Relaxed structures from a DFT study of SiHI adsorbed on Si-terminated tetragonal WSi2(112)

They can include metastable forms and reference structures, such as a clean host or a free molecule. Learned potentials proposed many of the starting structures, and made any amorphous part.

A slab (HISi61W24), relaxed in rev-vdW-DF2 with the first 48 atoms held:
87
Lattice="12.8777 0 0 -3.2607 9.6582 0 0 0 25" pbc="T T F"
Si 3.079 3.092 6
Si 9.518 3.092 6
Si -0.154 6.311 6
Si 6.285 6.311 6
Si 3.051 9.531 6
Si 9.49 9.531 6
Si 5.51 2.3 6.67
Si 11.949 2.3 6.67
Si 2.276 5.519 6.67
Si 8.715 5.519 6.67
Si -0.957 8.739 6.67
Si 5.482 8.739 6.67
W 1.479 1.485 7.322
W 7.918 1.485 7.322
W 4.685 4.705 7.322
W 11.124 4.705 7.322
W 1.451 7.924 7.322
W 7.89 7.924 7.322
Si 3.887 0.671 7.973
Si 10.326 0.671 7.973
Si 0.654 3.89 7.973
Si 7.093 3.89 7.973
Si 3.86 7.109 7.973
Si 10.299 7.109 7.973
Si 3.085 3.098 8.643
Si 9.524 3.098 8.643
Si -0.148 6.317 8.643
Si 6.29 6.317 8.643
Si 3.057 9.537 8.643
Si 9.496 9.537 8.643
W 5.493 2.283 9.294
W 11.932 2.283 9.294
W 2.26 5.503 9.294
W 8.699 5.503 9.294
W -0.973 8.722 9.294
W 5.465 8.722 9.294
Si 1.462 1.468 9.946
Si 7.901 1.468 9.946
Si 4.668 4.688 9.946
Si 11.107 4.688 9.946
Si 1.435 7.907 9.946
Si 7.874 7.907 9.946
Si 3.893 0.676 10.616
Si 10.332 0.676 10.616
Si 0.66 3.896 10.616
Si 7.099 3.896 10.616
Si 3.866 7.115 10.616
Si 10.304 7.115 10.616
W 3.079 3.086 11.269
W 9.514 3.086 11.273
W -0.159 6.317 11.275
W 6.279 6.307 11.274
W 3.05 9.529 11.284
W 9.492 9.524 11.278
Si 5.491 2.303 11.891
Si 11.949 2.295 11.879
Si 2.27 5.522 11.88
Si 8.705 5.515 11.873
Si -0.953 8.743 11.915
Si 5.474 8.735 11.883
Si 7.932 1.462 12.716
Si 1.473 1.442 12.776
Si 4.679 4.669 12.753
Si 11.11 4.662 12.754
Si 1.423 7.894 12.766
Si 7.875 7.885 12.754
W 3.934 0.72 13.228
W 10.36 0.705 13.185
W 0.686 3.922 13.173
W 7.136 3.938 13.181
W 3.887 7.141 13.186
W 10.309 7.132 13.168
Si 3.088 3.046 13.88
Si 9.534 3.04 13.895
Si -0.139 6.235 13.879
Si 6.284 6.251 13.894
Si 3.062 9.456 13.899
Si 9.499 9.481 13.894
Si 5.881 2.142 14.375
Si -0.685 2.199 14.385
Si 2.542 5.381 14.387
Si 8.961 5.409 14.369
Si 5.765 8.604 14.384
Si -0.833 8.476 14.494
Si 3.633 0.289 15.749
H 1.41 9.341 16.645
I 2.307 1.813 17.217

A slab (HISi61W24), relaxed in rev-vdW-DF2 with the first 48 atoms held:
87
Lattice="12.8777 0 0 -3.2607 9.6582 0 0 0 25" pbc="T T F"
Si 3.079 3.092 6
Si 9.518 3.092 6
Si -0.154 6.311 6
Si 6.285 6.311 6
Si 3.051 9.531 6
Si 9.49 9.531 6
Si 5.51 2.3 6.67
Si 11.949 2.3 6.67
Si 2.276 5.519 6.67
Si 8.715 5.519 6.67
Si -0.957 8.739 6.67
Si 5.482 8.739 6.67
W 1.479 1.485 7.322
W 7.918 1.485 7.322
W 4.685 4.705 7.322
W 11.124 4.705 7.322
W 1.451 7.924 7.322
W 7.89 7.924 7.322
Si 3.887 0.671 7.973
Si 10.326 0.671 7.973
Si 0.654 3.89 7.973
Si 7.093 3.89 7.973
Si 3.86 7.109 7.973
Si 10.299 7.109 7.973
Si 3.085 3.098 8.643
Si 9.524 3.098 8.643
Si -0.148 6.317 8.643
Si 6.29 6.317 8.643
Si 3.057 9.537 8.643
Si 9.496 9.537 8.643
W 5.493 2.283 9.294
W 11.932 2.283 9.294
W 2.26 5.503 9.294
W 8.699 5.503 9.294
W -0.973 8.722 9.294
W 5.465 8.722 9.294
Si 1.462 1.468 9.946
Si 7.901 1.468 9.946
Si 4.668 4.688 9.946
Si 11.107 4.688 9.946
Si 1.435 7.907 9.946
Si 7.874 7.907 9.946
Si 3.893 0.676 10.616
Si 10.332 0.676 10.616
Si 0.66 3.896 10.616
Si 7.099 3.896 10.616
Si 3.866 7.115 10.616
Si 10.304 7.115 10.616
W 3.074 3.087 11.274
W 9.515 3.096 11.282
W -0.157 6.308 11.283
W 6.285 6.305 11.276
W 3.047 9.523 11.273
W 9.488 9.525 11.271
Si 5.5 2.296 11.874
Si 11.943 2.302 11.883
Si 2.268 5.513 11.883
Si 8.716 5.523 11.919
Si -0.977 8.744 11.883
Si 5.481 8.734 11.879
Si 1.468 7.894 12.71
Si 7.902 1.44 12.754
Si 1.478 1.453 12.753
Si 4.668 4.665 12.756
Si 11.096 4.683 12.767
Si 7.878 7.879 12.763
W 3.932 0.717 13.181
W 10.36 0.698 13.182
W 0.681 3.924 13.184
W 7.103 3.91 13.167
W 3.892 7.143 13.184
W 10.339 7.167 13.226
Si 3.082 3.035 13.893
Si 9.534 3.001 13.884
Si -0.157 6.223 13.916
Si 6.292 6.252 13.894
Si 3.069 9.479 13.893
Si 9.506 9.494 13.87
Si -0.554 8.558 14.347
Si -0.655 2.166 14.398
Si 5.755 2.191 14.371
Si 2.544 5.391 14.384
Si 5.72 8.629 14.385
Si 8.88 5.213 14.498
Si 9.816 6.885 15.716
H 8.87 7.73 16.509
I -1.252 6.253 17.335

A slab (HISi61W24), relaxed in rev-vdW-DF2 with the first 48 atoms held:
87
Lattice="12.8777 0 0 -3.2607 9.6582 0 0 0 25" pbc="T T F"
Si 3.079 3.092 6
Si 9.518 3.092 6
Si -0.154 6.311 6
Si 6.285 6.311 6
Si 3.051 9.531 6
Si 9.49 9.531 6
Si 5.51 2.3 6.67
Si 11.949 2.3 6.67
Si 2.276 5.519 6.67
Si 8.715 5.519 6.67
Si -0.957 8.739 6.67
Si 5.482 8.739 6.67
W 1.479 1.485 7.322
W 7.918 1.485 7.322
W 4.685 4.705 7.322
W 11.124 4.705 7.322
W 1.451 7.924 7.322
W 7.89 7.924 7.322
Si 3.887 0.671 7.973
Si 10.326 0.671 7.973
Si 0.654 3.89 7.973
Si 7.093 3.89 7.973
Si 3.86 7.109 7.973
Si 10.299 7.109 7.973
Si 3.085 3.098 8.643
Si 9.524 3.098 8.643
Si -0.148 6.317 8.643
Si 6.29 6.317 8.643
Si 3.057 9.537 8.643
Si 9.496 9.537 8.643
W 5.493 2.283 9.294
W 11.932 2.283 9.294
W 2.26 5.503 9.294
W 8.699 5.503 9.294
W -0.973 8.722 9.294
W 5.465 8.722 9.294
Si 1.462 1.468 9.946
Si 7.901 1.468 9.946
Si 4.668 4.688 9.946
Si 11.107 4.688 9.946
Si 1.435 7.907 9.946
Si 7.874 7.907 9.946
Si 3.893 0.676 10.616
Si 10.332 0.676 10.616
Si 0.66 3.896 10.616
Si 7.099 3.896 10.616
Si 3.866 7.115 10.616
Si 10.304 7.115 10.616
W 3.075 3.092 11.279
W 9.508 3.089 11.271
W -0.152 6.299 11.275
W 6.286 6.305 11.266
W 3.049 9.527 11.274
W 9.489 9.532 11.279
Si 5.504 2.289 11.879
Si 11.922 2.314 11.852
Si 8.706 5.518 11.88
Si -0.956 8.731 11.882
Si 5.48 8.74 11.876
Si 2.266 5.51 11.955
Si 1.483 1.456 12.745
Si 4.7 4.697 12.666
Si 7.897 1.445 12.764
Si 11.09 4.673 12.765
Si 1.453 7.887 12.762
Si 7.866 7.885 12.763
W 3.92 0.704 13.185
W 10.346 0.702 13.184
W 0.658 3.927 13.226
W 7.11 3.92 13.181
W 3.908 7.133 13.178
W 10.324 7.141 13.176
Si 3.074 3.043 13.889
Si 9.512 3.052 13.891
Si -0.172 6.294 13.866
Si 6.289 6.257 13.89
Si 9.504 9.447 13.894
Si 3.054 9.461 13.897
Si -0.672 2.102 14.303
Si 5.741 2.181 14.38
Si 8.913 5.432 14.392
Si 5.676 8.642 14.363
Si -0.747 8.658 14.4
Si 2.751 5.361 14.602
Si 0.925 4.434 15.715
H -0.003 5.229 16.587
I 1.49 2.422 17.178

A slab (HISi61W24), relaxed in rev-vdW-DF2 with the first 48 atoms held:
87
Lattice="12.8777 0 0 -3.2607 9.6582 0 0 0 25" pbc="T T F"
Si 3.079 3.092 6
Si 9.518 3.092 6
Si -0.154 6.311 6
Si 6.285 6.311 6
Si 3.051 9.531 6
Si 9.49 9.531 6
Si 5.51 2.3 6.67
Si 11.949 2.3 6.67
Si 2.276 5.519 6.67
Si 8.715 5.519 6.67
Si -0.957 8.739 6.67
Si 5.482 8.739 6.67
W 1.479 1.485 7.322
W 7.918 1.485 7.322
W 4.685 4.705 7.322
W 11.124 4.705 7.322
W 1.451 7.924 7.322
W 7.89 7.924 7.322
Si 3.887 0.671 7.973
Si 10.326 0.671 7.973
Si 0.654 3.89 7.973
Si 7.093 3.89 7.973
Si 3.86 7.109 7.973
Si 10.299 7.109 7.973
Si 3.085 3.098 8.643
Si 9.524 3.098 8.643
Si -0.148 6.317 8.643
Si 6.29 6.317 8.643
Si 3.057 9.537 8.643
Si 9.496 9.537 8.643
W 5.493 2.283 9.294
W 11.932 2.283 9.294
W 2.26 5.503 9.294
W 8.699 5.503 9.294
W -0.973 8.722 9.294
W 5.465 8.722 9.294
Si 1.462 1.468 9.946
Si 7.901 1.468 9.946
Si 4.668 4.688 9.946
Si 11.107 4.688 9.946
Si 1.435 7.907 9.946
Si 7.874 7.907 9.946
Si 3.893 0.676 10.616
Si 10.332 0.676 10.616
Si 0.66 3.896 10.616
Si 7.099 3.896 10.616
Si 3.866 7.115 10.616
Si 10.304 7.115 10.616
W 3.081 3.084 11.265
W 9.532 3.101 11.33
W -0.157 6.311 11.275
W 6.275 6.312 11.269
W 3.041 9.53 11.274
W 9.499 9.526 11.287
Si 5.502 2.291 11.88
Si 11.933 2.301 11.927
Si 2.275 5.52 11.872
Si 8.716 5.511 11.876
Si -0.964 8.727 11.881
Si 5.47 8.735 11.881
Si 1.492 1.462 12.689
Si 11.13 4.704 12.728
Si 1.429 7.893 12.745
Si 7.837 7.908 12.737
Si 7.867 1.452 12.752
Si 4.652 4.68 12.751
W 3.908 0.699 13.186
W 10.34 0.68 13.162
W 0.709 3.914 13.157
W 7.112 3.927 13.175
W 3.884 7.142 13.191
W 10.325 7.14 13.181
Si 9.389 3.031 13.935
Si 3.058 3.075 13.883
Si -0.175 6.248 13.908
Si 6.223 6.324 13.884
Si 3.015 9.535 13.894
Si 9.456 9.464 13.895
Si -0.569 2.114 14.447
Si 5.479 2.441 14.394
Si 2.314 5.557 14.368
Si 8.572 5.766 14.358
Si -0.784 8.659 14.385
Si 5.434 8.914 14.392
Si 10.695 2.93 15.895
H 9.951 2 16.804
I -1.679 4.97 17.264

A slab (HISi61W24), relaxed in rev-vdW-DF2 with the first 48 atoms held:
87
Lattice="12.8777 0 0 -3.2607 9.6582 0 0 0 25" pbc="T T F"
Si 3.079 3.092 6
Si 9.518 3.092 6
Si -0.154 6.311 6
Si 6.285 6.311 6
Si 3.051 9.531 6
Si 9.49 9.531 6
Si 5.51 2.3 6.67
Si 11.949 2.3 6.67
Si 2.276 5.519 6.67
Si 8.715 5.519 6.67
Si -0.957 8.739 6.67
Si 5.482 8.739 6.67
W 1.479 1.485 7.322
W 7.918 1.485 7.322
W 4.685 4.705 7.322
W 11.124 4.705 7.322
W 1.451 7.924 7.322
W 7.89 7.924 7.322
Si 3.887 0.671 7.973
Si 10.326 0.671 7.973
Si 0.654 3.89 7.973
Si 7.093 3.89 7.973
Si 3.86 7.109 7.973
Si 10.299 7.109 7.973
Si 3.085 3.098 8.643
Si 9.524 3.098 8.643
Si -0.148 6.317 8.643
Si 6.29 6.317 8.643
Si 3.057 9.537 8.643
Si 9.496 9.537 8.643
W 5.493 2.283 9.294
W 11.932 2.283 9.294
W 2.26 5.503 9.294
W 8.699 5.503 9.294
W -0.973 8.722 9.294
W 5.465 8.722 9.294
Si 1.462 1.468 9.946
Si 7.901 1.468 9.946
Si 4.668 4.688 9.946
Si 11.107 4.688 9.946
Si 1.435 7.907 9.946
Si 7.874 7.907 9.946
Si 3.893 0.676 10.616
Si 10.332 0.676 10.616
Si 0.66 3.896 10.616
Si 7.099 3.896 10.616
Si 3.866 7.115 10.616
Si 10.304 7.115 10.616
W 3.076 3.096 11.282
W 9.513 3.087 11.273
W -0.154 6.306 11.275
W 6.282 6.308 11.284
W 3.049 9.525 11.27
W 9.486 9.523 11.273
Si 5.504 2.302 11.883
Si 11.938 2.295 11.873
Si 2.277 5.523 11.919
Si 8.707 5.513 11.883
Si -0.958 8.734 11.879
Si 5.462 8.744 11.883
Si 7.906 7.894 12.71
Si 1.463 1.44 12.755
Si 7.916 1.453 12.753
Si 4.657 4.683 12.768
Si 11.106 4.665 12.756
Si 1.438 7.879 12.763
W 3.921 0.698 13.182
W 10.371 0.717 13.18
W 0.664 3.91 13.166
W 7.12 3.924 13.184
W 10.331 7.143 13.184
W 3.9 7.168 13.226
Si 3.095 3.001 13.884
Si 9.52 3.034 13.893
Si 6.281 6.222 13.916
Si -0.147 6.252 13.893
Si 3.067 9.494 13.869
Si 9.507 9.479 13.893
Si 5.884 8.559 14.347
Si -0.683 2.191 14.37
Si 5.784 2.166 14.398
Si 8.983 5.389 14.384
Si -0.718 8.628 14.386
Si 2.439 5.214 14.497
Si 3.377 6.884 15.716
H 2.427 7.727 16.509
I 5.181 6.242 17.337
